Relaxed surfaces of MoAl6O12 (R-3)

Miller indices refer to the conventional cell with roughly a = 4.8 Å, c = 25.8 Å. A slab's termination, or an adsorbate's site, needn't be the most stable one. Unless it was free, the lattice is the bulk crystal's, which may come from another functional.

A (0001) slab (12 Al, 2 Mo and 24 O atoms), relaxed in r2SCAN with the first 19 atoms held:
38
Lattice="4.7617 0 0 -2.3809 4.1238 0 0 0 31.4692" pbc="T T F"
Al 0 2.749 11.639
O 1.56 0.042 12.5
O 3.946 1.33 12.5
O 1.637 2.752 12.5
Mo 2.381 1.375 13.611
O 0.816 1.419 14.723
O -1.56 2.708 14.723
O 0.744 4.121 14.723
Al 0 0 15.583
Al 0 2.749 15.886
O -0.714 1.278 16.828
O 1.631 2.866 16.828
O -0.917 4.103 16.828
Al 2.381 1.375 17.632
Al 0 0 18.186
O 3.095 0.096 18.99
O 0.917 1.395 18.99
O 3.131 2.632 18.99
Al 0 2.749 19.932
Al 0 0 8.164
O 1.686 0.045 8.247
O 3.88 1.437 8.247
O 1.577 2.642 8.247
Al 0 2.749 9.088
Al 2.381 1.375 9.389
O 0.72 1.446 10.384
O -1.488 2.777 10.384
O 0.768 4.024 10.384
Al 0 0 11.368
Al 2.381 1.375 20.292
O -0.742 1.488 21.204
O 1.463 2.737 21.204
O -0.721 4.022 21.204
Al 0 2.749 22.435
Mo 0 0 22.6
O 0.71 1.391 23.39
O -1.532 2.813 23.39
O 0.821 4.044 23.39

A (0001) slab (12 Al, 2 Mo and 24 O atoms), relaxed in r2SCAN:
38
Lattice="4.7617 0 0 -2.3809 4.1238 0 0 0 31.2184" pbc="T T F"
Al 0 0 8.073
O 3.066 0.002 8.101
O 0.85 1.467 8.101
O 3.227 2.654 8.101
Al 2.381 1.375 9.101
Al 0 2.749 9.09
O -0.765 1.337 10.165
O 1.606 2.793 10.165
O -0.841 4.118 10.165
Mo 0 0 11.318
O 3.193 0.039 12.42
O 0.818 1.339 12.42
O 3.131 2.746 12.42
Al 0 2.749 13.287
Al 2.381 1.375 13.58
O -0.751 1.491 14.527
O 1.465 2.728 14.527
O -0.715 4.028 14.527
Al 0 0 15.331
Al 0 2.749 15.888
O 3.297 0.021 16.691
O 0.751 1.259 16.691
O 3.095 2.844 16.691
Al 2.381 1.375 17.638
Al 0 0 17.931
O 1.63 0.004 18.799
O 3.943 1.41 18.799
O 1.569 2.71 18.799
Mo 0 2.749 19.901
O 0.765 1.412 21.053
O -1.54 2.755 21.053
O 0.775 4.08 21.053
Al 0 0 22.129
Al 2.381 1.375 22.118
O 1.535 0.095 23.117
O 3.912 1.282 23.117
Al 0 2.749 23.146
O 1.696 2.747 23.117

A (11-26) slab (30 Al, 5 Mo and 60 O atoms), relaxed in r2SCAN:
95
Lattice="8.2475 0 0 2.7492 9.827 0 0 0 25.5621" pbc="T T F"
O 4.329 1.996 6.834
O 7.146 3.222 7.096
Al 2.794 1.819 7.447
O 6.806 8.964 7.357
Al 5.871 2.14 7.515
O 1.793 3.3 7.493
Al 8.386 2.151 7.649
O 1.419 0.799 7.733
O 6.965 0.754 7.689
Al 2.502 3.777 9.031
Mo 6.854 8.503 8.957
O 6.848 6.67 9.076
Al 6.939 0.579 9.446
O 2.893 2.006 9.389
O 5.675 2.048 9.481
O 8.251 1.974 9.533
O 4.142 6.81 9.519
O 9.586 6.86 9.518
Al 1.405 0.802 9.653
O 4.102 4.233 9.719
Al 5.415 5.49 9.739
O 6.859 4.432 9.782
Al 8.235 5.593 9.789
O 2.826 9.203 9.756
O 5.447 9.232 9.805
O 8.267 9.238 9.764
O 1.236 4.378 9.978
Mo 2.746 7.453 10.498
Al 4.247 2.352 10.583
Al 6.974 2.873 10.682
O 6.874 0.941 11.407
O 2.735 5.785 11.547
O 4.075 0.82 11.62
O 1.52 0.876 11.583
O 5.505 5.783 11.564
O 8.201 5.752 11.619
Al 5.476 9.251 11.728
O 2.885 3.201 11.831
O 5.397 3.219 11.829
Al 1.42 4.433 11.797
O 6.911 8.083 11.83
O 9.594 8.164 11.823
O 4.081 8.105 11.929
Al 8.299 9.525 11.853
O 8.267 3.107 12.012
Al 4.082 4.662 11.972
Al 8.246 1.196 12.614
Mo 6.873 6.366 12.781
Al 2.751 1.709 12.948
O 1.417 4.627 13.633
Al 9.664 8.07 13.59
O 5.479 9.625 13.551
Al 5.447 3.206 13.709
O 4.152 4.568 13.739
O 6.835 4.649 13.732
O 8.349 9.513 13.734
O 10.861 9.531 13.731
Al 8.27 3.481 13.834
Al 4.078 8.299 13.765
O 6.921 2.085 13.942
O 5.544 6.98 13.943
O 1.229 2.029 13.979
O 2.764 6.947 14.015
O 8.241 6.949 13.998
O 4.122 1.964 14.155
Al 4.022 0.032 14.88
Al 6.75 0.553 14.979
Mo 2.753 5.279 15.064
O 4.263 8.354 15.584
O 2.672 3.529 15.806
O 5.479 3.494 15.798
O 8.299 3.5 15.757
Al 5.511 7.139 15.773
Al 8.331 7.242 15.823
O 6.887 8.3 15.781
O 9.644 8.499 15.843
Al 1.344 2.103 15.909
O 2.746 0.931 16.029
O 4.16 5.872 16.044
O 9.604 5.921 16.043
O 5.322 0.857 16.082
Al 4.057 2.326 16.116
O 8.104 0.899 16.173
O 6.898 6.062 16.486
Al 2.996 8.955 16.531
Mo 6.892 4.229 16.605
O 1.33 2.106 17.829
Al 2.61 0.754 17.913
O 4.032 2.151 17.873
Al 5.126 0.765 18.047
Al 8.203 1.086 18.115
O 3.706 9.432 18.069
O 6.94 3.768 18.205
O 6.6 9.51 18.466
O 6.668 0.909 18.728

A (10-14) slab (18 Al, 3 Mo and 36 O atoms), relaxed in r2SCAN:
57
Lattice="4.7617 0 0 0 10.2043 0 0 0 25.1712" pbc="T T F"
O 3.13 9.27 7.145
O 3.159 3.504 7.35
O 0.481 6.858 7.749
Al 4.323 8.285 7.892
Al 2.217 0.004 8.216
O 1.529 1.677 8.32
O 0.836 4.366 8.487
O 0.612 9.582 8.64
Mo 2.359 3.536 8.827
Al 4.73 5.832 9.049
Al 0.029 1.155 9.167
O 3.062 5.344 9.469
O 3.804 7.749 9.619
O 3.261 0.123 9.697
O 3.934 2.603 9.729
Al 2.415 6.842 10.382
Al 4.731 9.098 10.484
O 0.709 0.727 10.791
O 1.531 3.264 10.812
O 0.765 6.025 10.762
O 1.628 8.476 10.937
Al 2.371 0.145 11.326
Al 0.024 2.421 11.44
O 4.006 4.123 12.013
O 3.179 6.663 12.039
O 3.822 9.212 12.043
O 3.161 1.624 12.118
Al 2.367 3.323 12.369
Mo 0 5.76 12.586
Al 2.395 8.197 12.802
O 0.94 2.309 13.128
O 1.582 4.857 13.133
O 1.601 9.896 13.054
O 0.756 7.397 13.158
Al 4.738 9.1 13.731
Al 2.391 1.171 13.845
O 3.133 3.044 14.234
O 4.053 0.589 14.381
O 3.997 5.495 14.409
O 3.231 8.256 14.359
Al 0.031 2.422 14.688
Al 2.347 4.679 14.789
O 0.827 8.918 15.442
O 1.501 1.193 15.475
O 0.958 3.771 15.552
O 1.699 6.177 15.702
Al 4.733 0.161 16.004
Al 0.032 5.689 16.122
Mo 2.403 7.985 16.344
O 4.15 1.938 16.531
O 3.926 7.155 16.684
O 3.233 9.843 16.852
Al 2.545 1.312 16.955
Al 0.439 3.235 17.279
O 4.281 4.663 17.422
O 1.603 8.017 17.822
O 1.631 2.25 18.026

A (11-23) slab (30 Al, 5 Mo and 60 O atoms), relaxed in r2SCAN:
95
Lattice="8.2475 0 0 -1.3746 8.9198 0 0 0 26.1806" pbc="T T F"
O 4.172 0.913 7.178
O 6.814 6.239 7.281
O 4.123 7.572 7.394
O 1.278 7.652 7.364
Al 0.097 6.516 7.94
Al 5.274 6.396 7.95
Mo 2.716 8.481 8.166
Al 2.594 4.465 8.317
O 4.244 4.972 8.343
O 1.028 5.068 8.334
O 2.847 2.776 8.504
O 0.014 2.411 8.698
O 5.863 2.763 8.669
Al 6.885 1.285 9.072
Al 1.556 1.731 9.185
O 8.172 0.027 9.451
O 2.677 0.338 9.485
Al 4.372 3.104 9.53
O 5.444 0.319 9.553
O 2.674 6.711 9.635
O -0.071 6.786 9.748
O 5.476 6.789 9.716
Al 7.014 3.599 9.775
Al 1.314 5.667 10.24
Al 4.083 5.791 10.274
O 2.811 4.392 10.487
O 5.411 4.341 10.606
O 0.044 4.336 10.791
Mo 6.849 7.681 10.795
O 6.928 2.032 10.854
O 4.057 2.038 10.99
O 1.526 2.062 10.987
Al 2.765 0.606 11.285
Al 5.499 0.874 11.37
O 5.485 8.518 11.822
Al 0.053 2.601 11.936
O -0.066 8.519 11.861
O 2.793 8.478 11.863
Al 2.777 3.159 11.979
O 6.797 6.145 11.996
O 1.376 6.194 12.029
O 4.103 6.111 12.08
Al 5.492 4.817 12.447
Al -0.024 5.119 12.56
O 1.271 3.736 12.94
O 6.967 3.726 12.892
O 2.741 1.411 13.081
O 4.132 3.696 13.099
Mo 2.749 7.013 13.09
O 5.601 1.371 13.24
O -0.094 1.381 13.289
Al 5.522 8.908 13.621
Al 1.381 0.29 13.734
O 1.395 7.916 14.1
Al 4.096 1.948 14.202
Al 6.82 2.506 14.244
O 4.123 7.833 14.152
O 6.949 7.882 14.185
O 2.705 5.549 14.318
O 5.565 5.508 14.32
O 0.014 5.508 14.358
Al 1.374 4.233 14.81
Al 4.108 4.501 14.895
O 5.347 3.045 15.193
O 2.816 3.069 15.191
O -0.055 3.075 15.327
O 6.829 0.771 15.39
Mo 6.896 6.345 15.386
O 1.461 0.766 15.575
O 4.062 0.715 15.694
Al 1.416 8.236 15.906
Al 4.184 8.36 15.941
Al -0.141 1.508 16.406
O 5.569 7.24 16.433
O 0.023 7.238 16.465
O 2.824 7.315 16.546
O 1.428 4.788 16.628
Al 2.501 2.003 16.65
O 4.196 4.769 16.696
O 6.948 5.08 16.73
Al 5.317 3.376 16.996
Al -0.012 3.822 17.109
O 1.01 2.343 17.512
O 6.859 2.695 17.483
O 4.026 2.331 17.677
O 5.845 0.039 17.847
O 2.629 0.135 17.838
Al 4.279 0.642 17.864
Mo 2.782 5.545 18.015
Al 5.402 7.511 18.24
Al 0.224 7.63 18.23
O 4.221 6.374 18.817
O 1.375 6.455 18.787
O 6.932 7.787 18.899
O 2.701 4.194 19.003
